Relaxed point defects in V2WO8 (Cm)

Each is one defect in a periodic cell, named by the atoms that it adds and removes. Nearby atoms may have rearranged, and its site needn't be the most stable one. Unless it was free, the lattice is the bulk crystal's, which may come from another functional.

One O vacancy (O71V18W9, charge +2), loosely relaxed in r2SCAN:
98
Lattice="0 10.9936 0 9.4921 5.4968 -4.1075 0.0253 0 -12.321" pbc="T T T"
O 9.169 7.301 -16.127
O 9.18 10.996 -16.095
O 9.169 14.692 -16.128
O 7.257 7.299 -14.001
O 7.236 10.998 -14.006
O 7.256 14.693 -14.001
W 3.615 3.655 -12.28
W 3.615 7.315 -12.28
W 3.646 10.983 -12.283
O 1.733 3.664 -11.978
O 5.478 3.667 -11.952
O 1.732 7.335 -11.977
O 5.479 7.334 -11.952
O 1.681 10.996 -11.988
O 5.485 10.991 -11.98
O 9.139 10.997 -11.969
O 3.592 5.492 -11.902
O 7.615 5.499 -11.869
O 9.169 7.286 -11.91
O 3.573 9.162 -11.918
O 7.582 9.154 -11.904
O 3.576 12.816 -11.914
O 7.58 12.838 -11.905
O 9.166 14.706 -11.908
V 7.192 7.342 -11.523
V 7.229 10.996 -11.533
V 7.192 14.649 -11.523
O 3.584 3.648 -9.89
O 3.585 7.33 -9.892
O 7.174 7.334 -9.921
O 3.623 10.988 -9.931
O 7.18 10.998 -9.936
O 7.172 14.657 -9.921
O 0.053 3.616 -9.816
O 0.051 7.383 -9.814
V 0.025 3.659 -8.219
W 3.601 3.65 -8.165
V 0.026 7.339 -8.218
W 3.602 7.323 -8.166
W 3.661 10.984 -8.205
O 1.663 10.991 -7.959
O 5.467 3.599 -7.85
O 9.156 7.296 -7.865
O 5.468 7.399 -7.852
O 5.477 10.992 -7.884
O 9.157 10.996 -7.873
O 9.155 14.697 -7.866
O 1.739 3.707 -7.804
O 3.651 5.492 -7.812
O 7.55 5.499 -7.797
O 1.74 7.293 -7.806
O 3.528 9.178 -7.807
O 7.589 9.163 -7.811
O 3.527 12.799 -7.805
O 7.589 12.83 -7.811
V 7.175 7.337 -7.435
V 0.051 10.996 -7.399
V 7.233 10.996 -7.443
V 7.175 14.654 -7.435
O 3.655 3.638 -5.777
O 3.656 7.342 -5.777
O 7.169 7.326 -5.835
O 3.63 10.984 -5.777
O 7.176 10.997 -5.848
O 7.17 14.666 -5.835
O 0.023 3.645 -5.735
O 0.023 7.352 -5.737
O 0.08 10.998 -5.718
W 3.64 3.649 -4.052
V 0.035 3.678 -4.136
V 0.036 7.321 -4.137
W 3.641 7.323 -4.051
W 3.737 10.982 -4.051
V 0.06 10.996 -3.852
O 1.754 3.672 -3.758
O 1.753 7.329 -3.759
O 1.739 10.995 -3.759
O 5.54 10.994 -3.758
O 5.503 3.656 -3.694
O 3.623 5.492 -3.71
O 7.613 5.5 -3.68
O 5.504 7.343 -3.695
O 3.594 9.169 -3.675
O 7.593 9.159 -3.668
O 3.593 12.808 -3.678
O 7.593 12.834 -3.669
V 7.223 7.324 -3.281
V 7.291 10.996 -3.281
V 7.223 14.668 -3.281
O 0.026 10.994 -1.813
O 0.018 3.654 -1.684
O 3.599 3.664 -1.684
O 0.019 7.34 -1.685
O 3.599 7.311 -1.684
O 3.598 10.989 -1.692
V 0.002 0 -0.173
V 0.007 3.65 -0.084
V 0.007 7.344 -0.084

One V vacancy (O72V17W9, charge -5), loosely relaxed in r2SCAN:
98
Lattice="0 10.9936 0 9.4921 5.4968 -4.1075 0.0253 0 -12.321" pbc="T T T"
O 9.137 7.446 -16.067
O 9.127 14.51 -16.052
O 9.128 10.985 -16.007
O 7.336 7.245 -14.006
O 7.308 14.705 -14.003
O 7.233 11.009 -13.892
W 3.556 3.624 -12.275
W 3.584 7.304 -12.282
V 9.476 9.164 -12.266
W 3.356 10.961 -12.325
V 9.493 12.808 -12.278
O 5.48 3.647 -11.968
O 1.733 3.748 -11.98
O 1.753 7.235 -11.979
O 5.498 7.314 -12.006
O 1.685 10.94 -12.022
O 9.172 11.037 -11.97
O 3.705 5.469 -11.905
O 3.652 9.118 -11.937
O 7.52 9.199 -11.929
O 5.415 11.022 -11.871
O 3.597 12.82 -11.915
O 7.552 12.862 -11.931
O 7.549 5.513 -11.789
O 9.109 7.432 -11.775
O 9.128 14.643 -11.799
V 7.087 11.035 -11.578
V 7.177 7.377 -11.499
V 7.166 14.677 -11.494
O 7.213 11.044 -9.97
O 3.589 3.64 -9.868
O 3.607 7.295 -9.883
O 7.038 7.436 -9.901
O 7.097 14.619 -9.889
O 0.043 3.63 -9.762
O 0.068 7.369 -9.771
O 3.419 10.968 -9.811
O 0.282 0.17 -9.344
W 3.602 3.639 -8.13
W 3.627 7.311 -8.144
O 9.037 7.469 -8.078
W 3.612 10.96 -8.087
O 5.528 11.104 -8.006
O 9.131 14.631 -7.893
O 1.754 3.682 -7.803
O 5.477 3.664 -7.833
O 3.602 5.482 -7.77
O 7.573 5.49 -7.843
O 5.504 7.216 -7.833
O 1.785 7.422 -7.807
O 3.851 9.115 -7.801
O 7.502 9.23 -7.826
V 0.058 10.969 -7.758
O 9.137 11.035 -7.827
O 3.584 12.82 -7.765
O 7.578 12.859 -7.805
V 7.232 7.367 -7.477
O 1.902 10.789 -7.479
V 7.188 11.038 -7.445
V 7.221 14.672 -7.437
O 7.258 7.334 -5.873
O 0.029 0.215 -5.791
O 3.67 3.644 -5.774
O 0.025 3.854 -5.809
O 3.683 7.303 -5.773
O 9.44 9.205 -5.761
O 4.038 10.967 -5.836
O 7.058 11.021 -5.847
O 9.475 12.789 -5.764
O 7.19 14.691 -5.831
O 0.063 7.282 -5.743
O 1.889 10.57 -4.328
V 0.009 3.719 -4.2
V 9.399 9.165 -4.154
V 9.424 12.81 -4.151
V 0.075 7.331 -4.132
W 3.622 10.922 -4.134
W 3.675 3.601 -4.033
W 3.754 7.297 -4.032
V 0.039 10.982 -4
O 1.711 3.682 -3.794
O 1.786 7.367 -3.764
O 3.413 12.744 -3.759
O 5.454 3.493 -3.696
O 3.603 5.447 -3.684
O 7.338 5.449 -3.674
O 5.552 7.264 -3.749
O 7.484 9.198 -3.673
O 7.514 12.764 -3.692
O 3.805 9.102 -3.645
O 5.484 11.053 -3.543
V 7.381 7.211 -3.295
V 7.345 14.715 -3.293
V 7.177 10.99 -3.191
O 0.554 0.376 -2.493
O 3.427 10.965 -1.755
O 3.552 3.613 -1.694
O 3.582 7.272 -1.698

One W vacancy (O72V18W8, charge -6), loosely relaxed in r2SCAN:
98
Lattice="0 10.9936 0 9.4921 5.4968 -4.1075 0.0253 0 -12.321" pbc="T T T"
O 9.174 7.342 -16.149
O 9.167 10.992 -16.111
O 9.17 14.641 -16.149
O 7.267 7.328 -14.06
O 7.154 10.989 -14.081
O 7.263 14.653 -14.061
W 3.648 3.577 -12.342
V 9.503 5.494 -12.298
W 3.647 7.404 -12.332
V 9.471 9.186 -12.341
V 9.469 12.796 -12.341
O 1.693 10.987 -12.154
O 1.717 3.716 -12.035
O 5.555 3.701 -11.979
O 1.713 7.273 -12.033
O 5.556 7.287 -11.978
O 9.147 7.339 -11.954
O 9.184 10.993 -11.996
O 9.146 14.648 -11.953
O 3.635 5.49 -11.895
O 7.586 5.496 -11.91
O 3.616 9.061 -11.878
O 7.586 9.15 -11.861
O 7.585 12.837 -11.861
O 3.619 12.918 -11.882
O 5.569 10.993 -11.767
V 7.212 7.328 -11.495
V 7.211 14.658 -11.495
V 7.118 10.994 -11.385
O 7.153 7.307 -9.886
O 7.152 14.68 -9.885
O 3.6 3.581 -9.829
O 0.025 3.656 -9.838
O 9.357 5.498 -9.784
O 0.02 7.332 -9.839
O 3.601 7.392 -9.841
O 0.158 10.991 -9.789
O 7.204 10.995 -9.735
O 3.509 11.015 -9.442
W 3.592 3.65 -8.106
W 3.591 7.34 -8.117
O 9.12 7.34 -7.855
O 9.202 10.993 -7.91
O 9.121 14.647 -7.858
O 5.489 3.644 -7.818
O 1.722 3.699 -7.825
O 3.659 5.497 -7.845
O 7.501 5.496 -7.765
O 1.724 7.301 -7.832
O 5.488 7.347 -7.82
O 7.573 9.149 -7.818
O 7.575 12.839 -7.82
W 3.552 10.997 -7.716
O 5.501 11 -7.672
O 3.601 9.093 -7.589
O 1.637 10.996 -7.569
V 7.202 10.994 -7.483
O 3.595 12.899 -7.547
V 7.199 7.329 -7.417
V 7.201 14.655 -7.417
O 9.489 5.494 -5.944
O 7.354 10.995 -5.874
O 0.032 3.641 -5.756
O 0.035 7.347 -5.758
O 7.172 7.35 -5.807
O 7.175 14.633 -5.808
O 3.635 3.925 -5.749
O 3.636 7.096 -5.744
O 3.63 10.978 -5.741
V 0.022 3.668 -4.147
V 0.025 7.326 -4.148
V 0.011 10.994 -4.067
W 3.654 3.702 -4.017
W 3.659 7.289 -4.008
O 3.6 9.105 -3.887
O 1.716 10.995 -3.851
O 5.581 10.98 -3.924
O 3.609 12.882 -3.946
O 1.732 3.643 -3.772
O 1.732 7.353 -3.77
W 3.658 10.992 -3.76
O 5.514 3.711 -3.747
O 7.548 5.496 -3.685
O 5.516 7.293 -3.744
O 7.578 9.149 -3.719
O 7.571 12.832 -3.719
O 3.524 5.498 -3.481
V 7.223 10.987 -3.362
V 7.274 7.302 -3.343
V 7.268 14.675 -3.345
O 3.728 11.039 -2.033
O 3.642 3.523 -1.788
O 3.642 7.451 -1.777
O 0.019 3.674 -1.724
O 0.017 7.316 -1.724
V 0.114 10.991 -0.188
V 0.019 3.669 -0.115
V 0.016 7.321 -0.114

One W vacancy (O72V18W8, charge -4, atomic moments summing to 1.6 μB), loosely relaxed in r2SCAN:
98
Lattice="0 10.9936 0 9.4921 5.4968 -4.1075 0.0253 0 -12.321" pbc="T T T"
O 9.173 7.342 -16.152
O 9.172 14.646 -16.153
O 9.161 10.995 -16.117
O 7.257 7.328 -14.073
O 7.258 14.658 -14.071
O 7.228 10.996 -14.04
W 3.649 3.591 -12.359
W 3.651 7.404 -12.376
V 9.486 5.498 -12.335
V 9.48 9.18 -12.329
V 9.48 12.808 -12.329
O 1.72 7.268 -12.062
O 1.686 10.994 -12.069
O 1.72 3.727 -12.049
O 5.553 3.711 -11.986
O 5.553 7.289 -11.996
O 9.142 7.333 -11.955
O 9.19 10.996 -11.97
O 9.143 14.661 -11.956
O 3.637 5.502 -11.916
O 7.59 5.5 -11.904
O 3.615 9.046 -11.878
O 7.589 9.156 -11.857
O 5.579 10.998 -11.855
O 7.589 12.838 -11.857
O 3.621 12.937 -11.874
V 7.203 7.329 -11.492
V 7.205 14.664 -11.489
V 7.136 10.997 -11.429
O 7.135 7.308 -9.883
O 7.141 14.685 -9.88
O 3.602 3.588 -9.803
O 0.041 3.662 -9.824
O 9.438 5.496 -9.823
O 0.046 7.331 -9.824
O 3.604 7.426 -9.779
O 0.088 10.996 -9.828
O 7.12 10.998 -9.772
O 3.571 10.932 -9.659
V 9.495 5.499 -8.214
W 3.59 3.639 -8.086
W 3.589 7.341 -8.065
W 3.567 10.973 -7.961
O 9.126 7.334 -7.872
O 9.167 10.995 -7.89
O 9.124 14.656 -7.87
O 5.486 3.65 -7.788
O 1.73 3.654 -7.795
O 3.631 5.494 -7.846
O 7.538 5.499 -7.774
O 5.489 7.35 -7.778
O 1.727 7.351 -7.787
O 7.568 9.155 -7.801
O 7.567 12.836 -7.803
O 1.684 10.998 -7.718
O 5.496 10.995 -7.74
O 3.62 12.83 -7.595
O 3.621 9.144 -7.519
V 7.203 7.333 -7.408
V 7.207 10.994 -7.447
V 7.201 14.655 -7.412
O 7.205 7.336 -5.799
O 7.262 10.996 -5.837
O 7.197 14.652 -5.804
O 0.016 3.661 -5.744
O 3.629 3.847 -5.747
O 3.626 7.104 -5.749
O 0.015 7.334 -5.742
O 3.62 11.013 -5.744
V 0.02 3.665 -4.137
V 0.021 7.332 -4.135
W 3.652 3.681 -4.01
W 3.653 7.302 -4.015
O 3.608 9.164 -3.983
O 3.608 12.817 -3.922
O 1.736 3.633 -3.77
O 5.507 3.669 -3.757
O 5.506 7.326 -3.763
O 1.737 7.365 -3.769
O 1.721 10.991 -3.804
O 5.532 10.987 -3.756
O 7.55 5.497 -3.708
O 7.576 9.162 -3.711
O 7.574 12.826 -3.713
O 3.56 5.492 -3.543
W 3.645 10.983 -3.533
V 7.265 7.313 -3.353
V 7.264 14.673 -3.351
V 7.241 10.994 -3.321
O 3.64 3.512 -1.808
O 3.642 7.492 -1.826
O 0.092 10.993 -1.809
O 3.609 10.956 -1.829
O 0.011 3.677 -1.73
O 0.006 7.317 -1.734
V 0.101 10.993 -0.152
V 0.022 3.674 -0.121
V 0.022 7.321 -0.125

One W vacancy (O72V18W8, charge -2, atomic moments summing to 3.3 μB), loosely relaxed in r2SCAN:
98
Lattice="0 10.9936 0 9.4921 5.4968 -4.1075 0.0253 0 -12.321" pbc="T T T"
V 9.513 5.498 -16.403
O 9.128 7.342 -16.077
O 9.109 10.996 -16.06
O 9.127 14.648 -16.076
O 7.202 7.333 -14.021
O 7.184 10.995 -13.95
O 7.202 14.653 -14.02
W 3.645 3.644 -12.362
W 3.646 7.354 -12.373
O 3.601 9.061 -12.093
O 3.605 12.933 -12.067
O 1.707 3.731 -12.033
O 1.708 7.269 -12.04
O 5.548 7.288 -11.954
O 9.177 7.321 -12.01
O 9.216 10.997 -12.004
O 9.178 14.673 -12.011
O 5.55 3.717 -11.949
O 7.634 5.5 -11.933
O 7.621 9.16 -11.911
O 1.692 10.992 -11.875
O 5.548 10.998 -11.874
O 7.621 12.835 -11.912
O 3.619 5.502 -11.78
V 7.239 10.997 -11.558
V 7.217 7.319 -11.526
V 7.218 14.674 -11.524
O 0.067 3.661 -9.873
O 0.071 7.334 -9.874
O 7.201 7.317 -9.918
O 0.11 10.995 -9.93
O 7.091 10.999 -9.941
O 7.204 14.676 -9.916
O 3.613 3.62 -9.842
O 3.614 7.39 -9.828
O 9.5 9.167 -9.831
O 3.642 10.941 -9.812
O 9.499 12.822 -9.83
V 0.023 3.662 -8.273
V 0.023 7.332 -8.274
V 0.036 10.994 -8.31
V 9.458 5.498 -8.243
V 9.496 9.165 -8.228
V 9.496 12.825 -8.227
W 3.606 3.644 -8.125
W 3.606 7.331 -8.112
W 3.623 10.974 -8.121
O 9.131 7.323 -7.853
O 9.12 10.996 -7.856
O 9.13 14.668 -7.852
O 1.744 3.655 -7.819
O 5.498 3.68 -7.801
O 7.572 5.499 -7.767
O 1.742 7.348 -7.816
O 5.501 7.319 -7.797
O 7.554 9.164 -7.767
O 1.73 10.997 -7.831
O 5.518 10.995 -7.803
O 3.645 12.819 -7.756
O 7.553 12.827 -7.768
O 3.627 5.493 -7.748
O 3.644 9.154 -7.697
V 7.201 7.34 -7.385
V 7.201 10.995 -7.357
V 7.199 14.649 -7.388
O 7.19 7.326 -5.781
O 9.454 9.172 -5.777
O 3.618 11.012 -5.766
O 7.152 10.995 -5.751
O 9.45 12.816 -5.778
O 7.186 14.664 -5.783
O 3.602 3.563 -5.728
O 3.603 7.382 -5.733
O 0.016 10.994 -5.732
W 3.623 3.634 -3.988
W 3.623 7.326 -3.993
W 3.551 10.986 -4.034
O 3.574 5.486 -3.817
O 1.713 3.645 -3.733
O 5.481 3.638 -3.745
O 7.511 5.497 -3.663
O 1.714 7.352 -3.733
O 5.481 7.353 -3.746
O 7.53 9.176 -3.651
O 1.715 10.995 -3.724
O 5.467 10.996 -3.666
O 7.53 12.813 -3.652
O 3.582 9.183 -3.62
O 3.579 12.793 -3.579
V 7.213 7.333 -3.301
V 7.213 14.648 -3.299
V 7.207 10.992 -3.245
O 4.103 10.98 -1.864
O 3.637 3.783 -1.799
O 3.636 7.204 -1.81
O 0.172 10.992 -1.589
V 0.005 3.681 -0.062
V 0.005 7.316 -0.063

One W vacancy (O72V18W8, charge -5, atomic moments summing to 0.8 μB), loosely relaxed in r2SCAN:
98
Lattice="0 10.9936 0 9.4921 5.4968 -4.1075 0.0253 0 -12.321" pbc="T T T"
O 9.176 7.348 -16.169
O 9.175 14.639 -16.171
O 9.154 10.994 -16.114
O 7.277 7.325 -14.076
O 7.171 10.994 -14.11
O 7.278 14.659 -14.074
O 9.504 9.161 -13.931
O 9.505 12.824 -13.931
W 3.646 3.598 -12.331
V 9.496 5.495 -12.277
W 3.647 7.397 -12.341
V 9.465 9.187 -12.327
V 9.464 12.796 -12.327
O 1.671 10.994 -12.073
O 1.713 3.727 -12.027
O 5.559 3.714 -11.978
O 1.711 7.267 -12.039
O 5.559 7.286 -11.988
O 9.164 10.995 -11.974
O 3.637 5.502 -11.874
O 7.596 5.498 -11.912
O 9.156 7.34 -11.938
O 3.615 9.048 -11.866
O 3.625 12.934 -11.877
O 9.156 14.651 -11.938
O 7.584 9.149 -11.844
O 5.59 10.993 -11.841
O 7.582 12.842 -11.844
V 7.208 7.333 -11.488
V 7.208 14.658 -11.484
V 7.112 10.995 -11.365
O 7.14 7.304 -9.879
O 7.145 14.687 -9.875
O 3.602 3.624 -9.835
O 9.362 5.496 -9.824
O 3.604 7.371 -9.821
O 0.145 10.993 -9.762
O 7.103 10.996 -9.709
O 3.56 10.963 -9.616
W 3.588 3.651 -8.113
W 3.587 7.326 -8.101
O 9.126 7.336 -7.881
W 3.558 10.978 -7.916
O 9.175 10.994 -7.896
O 9.127 14.654 -7.88
O 5.49 3.641 -7.808
O 1.729 3.703 -7.824
O 3.676 5.492 -7.803
O 7.532 5.498 -7.778
O 1.727 7.295 -7.821
O 5.491 7.353 -7.802
O 7.568 9.155 -7.799
O 7.568 12.834 -7.801
O 3.601 12.861 -7.662
O 3.603 9.113 -7.62
O 1.693 10.998 -7.594
O 5.456 10.997 -7.589
V 7.199 10.994 -7.454
V 7.2 7.329 -7.418
V 7.199 14.658 -7.421
O 0.022 3.664 -5.754
O 0.022 7.329 -5.754
O 7.189 7.333 -5.808
O 7.339 10.996 -5.845
O 7.186 14.654 -5.812
O 3.636 3.822 -5.742
O 3.633 7.142 -5.746
O 3.609 11.014 -5.741
V 0.022 3.668 -4.146
V 0.023 7.328 -4.145
V 0.016 10.995 -4.109
W 3.658 3.689 -4.002
W 3.66 7.303 -4.008
O 1.762 10.996 -3.962
O 3.62 9.129 -3.86
O 5.518 10.987 -3.89
O 1.732 3.632 -3.78
O 5.515 7.279 -3.751
O 1.732 7.364 -3.78
O 3.625 12.857 -3.81
O 5.515 3.719 -3.747
O 7.575 5.496 -3.708
O 7.565 9.154 -3.737
O 7.563 12.833 -3.737
W 3.649 10.991 -3.572
O 3.517 5.495 -3.53
V 7.278 7.301 -3.359
V 7.228 10.992 -3.386
V 7.277 14.681 -3.357
O 0.115 10.993 -1.873
O 3.616 10.962 -1.86
O 3.636 3.564 -1.777
O 3.639 7.447 -1.788
O 0.03 3.679 -1.733
O 0.024 7.314 -1.738
V 0.123 10.993 -0.216
V 0.021 3.668 -0.123
V 0.02 7.326 -0.128

One W vacancy (O72V18W8, charge -3, atomic moments summing to 2.5 μB), loosely relaxed in r2SCAN:
98
Lattice="0 10.9936 0 9.4921 5.4968 -4.1075 0.0253 0 -12.321" pbc="T T T"
O 9.169 7.331 -16.14
O 9.126 10.994 -16.071
O 9.168 14.656 -16.141
O 7.279 7.3 -14.04
O 7.217 10.995 -13.966
O 7.28 14.684 -14.04
W 3.645 3.647 -12.325
W 3.644 7.344 -12.331
O 1.758 10.992 -12.344
O 5.573 10.995 -12.119
O 1.715 3.729 -12.034
O 5.572 3.748 -11.97
O 1.714 7.266 -12.039
O 5.571 7.252 -11.975
O 9.189 7.33 -11.975
O 3.671 9.028 -11.959
O 9.188 10.996 -12.001
O 3.677 12.957 -11.955
O 9.19 14.663 -11.977
O 7.65 5.499 -11.911
O 7.614 9.15 -11.92
O 7.615 12.842 -11.92
O 3.644 5.499 -11.738
V 7.223 10.996 -11.603
V 7.225 7.314 -11.516
V 7.227 14.678 -11.514
O 6.993 10.997 -10
O 0.088 3.643 -9.856
O 0.09 7.348 -9.857
O 7.183 7.331 -9.908
O 0.174 10.995 -9.861
O 7.187 14.66 -9.906
O 3.588 3.644 -9.809
O 9.473 5.496 -9.792
O 3.588 7.353 -9.798
O 9.494 9.177 -9.84
O 3.578 10.957 -9.761
O 9.495 12.809 -9.838
V 0.02 3.656 -8.256
V 0.02 7.337 -8.256
V 0.053 10.994 -8.261
V 9.461 5.498 -8.187
W 3.6 3.651 -8.091
W 3.6 7.325 -8.08
W 3.604 10.979 -8.07
O 9.113 7.344 -7.862
O 9.116 10.995 -7.872
O 9.113 14.646 -7.861
O 1.738 3.683 -7.783
O 5.489 3.658 -7.81
O 7.521 5.498 -7.796
O 1.736 7.318 -7.779
O 5.491 7.34 -7.807
O 7.546 9.175 -7.785
O 5.504 10.996 -7.782
O 7.546 12.815 -7.786
O 3.644 5.493 -7.687
O 3.626 9.147 -7.679
O 1.734 11 -7.718
O 3.626 12.829 -7.718
V 7.195 7.339 -7.401
V 7.196 10.994 -7.364
V 7.194 14.647 -7.403
O 9.402 5.495 -5.926
O 7.168 7.346 -5.796
O 9.474 9.195 -5.802
O 7.17 10.995 -5.758
O 9.47 12.792 -5.804
O 7.165 14.642 -5.799
O 3.635 3.574 -5.7
O 3.636 7.391 -5.701
O 3.651 11.006 -5.718
V 0.009 3.671 -4.127
V 0.01 7.324 -4.126
W 3.65 3.643 -3.958
W 3.652 7.336 -3.958
W 3.59 10.991 -3.978
O 3.589 5.491 -3.769
O 1.722 3.649 -3.748
O 5.498 3.625 -3.712
O 7.503 5.497 -3.693
O 1.722 7.346 -3.746
O 5.497 7.369 -3.712
O 7.559 9.169 -3.662
O 1.717 10.997 -3.748
O 7.558 12.818 -3.663
O 3.578 9.183 -3.572
O 5.478 10.993 -3.638
O 3.58 12.799 -3.548
V 7.266 7.296 -3.321
V 7.212 10.991 -3.264
V 7.264 14.683 -3.32
O 3.632 3.758 -1.768
O 3.629 7.235 -1.775
O 3.575 10.988 -1.72
V 0.12 10.993 -0.195
V 0.009 3.675 -0.086
V 0.009 7.321 -0.088

One W vacancy (O72V18W8, charge -1, atomic moments summing to 0.9 μB), loosely relaxed in r2SCAN:
98
Lattice="0 10.9936 0 9.4921 5.4968 -4.1075 0.0253 0 -12.321" pbc="T T T"
V 9.499 5.493 -16.41
O 9.133 7.329 -16.063
O 9.14 10.992 -16.053
O 9.114 14.649 -16.074
O 7.205 7.331 -14.014
O 7.211 10.981 -13.985
O 7.191 14.644 -14.008
W 3.652 3.463 -12.332
O 5.606 10.918 -12.285
W 3.651 7.269 -12.222
O 3.661 12.75 -12.202
O 1.7 10.935 -12.053
O 1.756 3.657 -11.974
O 1.719 7.31 -12.002
O 9.201 7.308 -12.023
O 9.183 10.992 -11.994
O 9.186 14.667 -12.014
O 5.524 3.687 -11.921
O 3.621 5.497 -11.86
O 7.643 5.491 -11.944
O 5.561 7.275 -11.935
O 7.642 9.134 -11.909
O 7.62 12.842 -11.922
O 3.655 9.07 -11.559
V 7.222 10.99 -11.626
V 7.248 7.314 -11.519
V 7.224 14.672 -11.53
O 0.137 10.976 -9.951
O 6.921 10.993 -10.046
O 3.627 3.514 -9.894
O 0.062 3.661 -9.882
O 0.066 7.326 -9.871
O 7.231 7.304 -9.913
O 3.62 7.371 -9.893
O 7.228 14.682 -9.925
O 3.672 11.142 -9.781
V 0.034 3.652 -8.28
V 0.026 7.329 -8.271
V 0.051 10.98 -8.332
W 3.624 3.648 -8.173
V 9.491 5.501 -8.218
W 3.618 7.349 -8.159
V 9.492 9.166 -8.243
V 9.498 12.826 -8.236
W 3.632 11.033 -8.094
O 1.761 3.69 -7.855
O 3.646 5.501 -7.87
O 9.118 10.996 -7.872
O 5.503 3.682 -7.839
O 7.584 5.502 -7.76
O 1.761 7.331 -7.839
O 5.497 7.33 -7.824
O 9.132 7.339 -7.84
O 3.644 9.171 -7.794
O 7.556 9.174 -7.771
O 1.736 10.996 -7.836
O 7.56 12.825 -7.776
O 9.138 14.662 -7.841
O 5.517 11.014 -7.746
O 3.629 12.864 -7.634
V 7.206 7.342 -7.39
V 7.208 14.654 -7.394
V 7.211 10.999 -7.336
O 3.613 7.338 -5.751
O 7.17 7.335 -5.786
O 3.601 10.996 -5.784
O 9.471 12.813 -5.758
O 7.166 14.654 -5.792
O 0.023 3.659 -5.737
O 3.604 3.781 -5.714
O 0.019 7.332 -5.731
O 0.043 10.996 -5.706
O 7.201 10.998 -5.73
W 3.604 11.055 -4.054
W 3.608 3.739 -3.98
W 3.617 7.381 -4.018
O 1.716 3.676 -3.726
O 5.471 3.653 -3.726
O 7.491 5.495 -3.653
O 1.724 7.341 -3.728
O 5.466 7.384 -3.717
O 3.562 9.205 -3.652
O 7.551 9.168 -3.666
O 1.74 11.019 -3.693
O 5.457 10.983 -3.662
O 3.593 12.847 -3.673
O 7.533 12.807 -3.661
O 3.596 5.554 -3.609
V 7.206 7.323 -3.292
V 7.205 10.978 -3.282
V 7.194 14.641 -3.287
O 3.552 10.753 -1.787
O 3.626 3.706 -1.75
O 0.006 3.675 -1.625
O 3.636 7.464 -1.631
O 0.094 11 -1.613
V 0.03 3.672 -0.021
V 0.002 7.325 -0.045

One interstitial O atom (O73V18W9, charge -2), loosely relaxed in r2SCAN:
100
Lattice="0 10.9936 0 9.4921 5.4968 -4.1075 0.0253 0 -12.321" pbc="T T T"
O 9.157 7.331 -16.083
O 9.171 10.993 -16.117
O 9.179 14.661 -16.093
O 7.198 7.354 -14.054
O 7.155 11.032 -14.125
O 7.215 14.616 -14.053
O 9.447 9.234 -13.959
O 9.491 12.836 -13.941
V 9.401 9.291 -12.354
W 3.669 3.597 -12.259
W 3.685 7.249 -12.278
W 3.643 10.893 -12.301
O 1.751 3.625 -11.953
O 5.506 3.739 -11.972
O 7.592 5.536 -12.026
O 1.742 7.284 -11.97
O 5.495 7.306 -11.966
O 9.212 7.297 -11.965
O 1.752 11.033 -12.002
O 9.422 11.035 -11.982
O 3.63 12.776 -11.967
O 9.167 14.721 -11.973
O 3.548 5.455 -11.888
O 3.496 9.089 -11.928
O 7.63 9.087 -11.919
O 5.439 10.857 -11.908
O 7.633 12.932 -11.793
V 7.294 7.392 -11.537
V 7.264 14.791 -11.513
V 6.585 11.754 -10.814
O 5.618 12.742 -10.003
O 3.584 3.63 -9.92
O 3.661 7.301 -9.899
O 7.234 7.321 -9.931
O 3.58 10.885 -9.902
O 0.092 11.013 -9.913
O 7.252 14.897 -9.916
O 7.329 10.834 -9.661
V 0.045 0.033 -8.307
W 3.545 3.598 -8.188
V 0.041 7.309 -8.231
W 3.642 7.282 -8.167
W 3.627 10.937 -8.17
O 1.759 3.545 -7.892
O 1.787 7.466 -7.882
O 1.775 10.972 -7.862
O 9.15 14.663 -7.852
O 5.48 3.715 -7.829
O 3.577 5.47 -7.82
O 7.597 5.504 -7.776
O 5.518 7.291 -7.834
O 9.171 7.319 -7.844
O 3.711 9.13 -7.765
O 5.503 10.945 -7.808
O 9.201 10.996 -7.839
O 3.709 12.776 -7.811
O 7.583 12.843 -7.815
O 7.617 9.124 -7.746
V 7.227 10.983 -7.472
V 7.234 7.316 -7.391
V 7.172 14.663 -7.418
O 7.227 11.009 -5.853
O 3.605 3.6 -5.78
O 3.614 7.252 -5.793
O 7.181 7.302 -5.785
O 3.556 10.968 -5.797
O 7.165 14.66 -5.811
O 0.071 3.649 -5.734
O 0.057 7.352 -5.724
O 0.074 11.002 -5.719
W 3.625 3.596 -4.05
V 0.028 3.665 -4.134
V 0.02 7.342 -4.12
W 3.624 7.26 -4.061
W 3.623 10.934 -4.069
V 0.03 10.988 -4.12
O 5.487 7.306 -3.752
O 5.482 10.996 -3.838
O 7.577 12.839 -3.751
O 1.76 3.644 -3.73
O 5.489 3.655 -3.74
O 3.611 5.452 -3.69
O 7.567 5.492 -3.686
O 1.763 7.343 -3.739
O 3.639 9.12 -3.718
O 7.561 9.157 -3.736
O 1.757 10.972 -3.701
O 3.618 12.785 -3.664
V 7.216 11.001 -3.389
V 7.218 7.338 -3.333
V 7.225 14.646 -3.333
O 0.062 3.649 -1.653
O 3.62 3.637 -1.672
O 0.056 7.348 -1.682
O 3.635 7.256 -1.691
O 3.672 10.896 -1.712
O 0.004 0.002 -1.648
V 0.037 7.329 -0.076
V 0.009 0.004 -0.044
V 0.029 3.667 -0.05
